Relaxed crystal structures

La2RhZn16 (R3m), relaxed in r2SCAN:
{"group": "R3m", "cell": {"a": 9.012, "c": 13.147}, "sites": [["La", "3a", 0, 0, 0], ["La", "3a", 0, 0, 0.3264], ["Rh", "3a", 0, 0, 0.5589], ["Zn", "3a", 0, 0, 0.7581], ["Zn", "9b", 0.1639, 0.8361, 0.4914], ["Zn", "9b", 0.1667, 0.8333, 0.1484], ["Zn", "9b", 0.1694, 0.8306, 0.8388], ["Zn", "18c", 0, 0.2827, 0.6574]]}

La2Rh4Zn3 (R-3m), relaxed in r2SCAN:
{"group": "R-3m", "cell": {"a": 5.352, "c": 39.439}, "sites": [["La", "6c", 0, 0, 0.0472], ["La", "6c", 0, 0, 0.1529], ["Rh", "3b", 0, 0, 0.5], ["Rh", "6c", 0, 0, 0.2771], ["Rh", "6c", 0, 0, 0.3885], ["Rh", "9e", 0.5, 0, 0], ["Zn", "18h", 0.497, 0.503, 0.1076]]}

La7Rh5 (C2/m), relaxed in r2SCAN:
{"group": "C2/m", "cell": {"a": 14.316, "b": 3.945, "c": 23.597, "beta": 98.35}, "sites": [["La", "4i", 0.0847, 0, 0.0743], ["La", "4i", 0.3421, 0, 0.0647], ["La", "4i", 0.2956, 0, 0.2133], ["La", "4i", 0.5552, 0, 0.2061], ["La", "4i", 0.5129, 0, 0.353], ["La", "4i", 0.7676, 0, 0.3498], ["La", "4i", 0.641, 0, 0.5007], ["Rh", "4i", 0.7114, 0, 0.1204], ["Rh", "4i", 0.9256, 0, 0.1409], ["Rh", "4i", 0.9266, 0, 0.2731], ["Rh", "4i", 0.1391, 0, 0.2941], ["Rh", "4i", 0.1792, 0, 0.4226]]}

Rh2Zn3 (P4/m), relaxed in r2SCAN:
{"group": "P4/m", "cell": {"a": 6.556, "c": 3.132}, "sites": [["Rh", "4j", 0.1991, 0.3786, 0], ["Zn", "1a", 0, 0, 0], ["Zn", "1d", 0.5, 0.5, 0.5], ["Zn", "4k", 0.1012, 0.6801, 0.5]]}
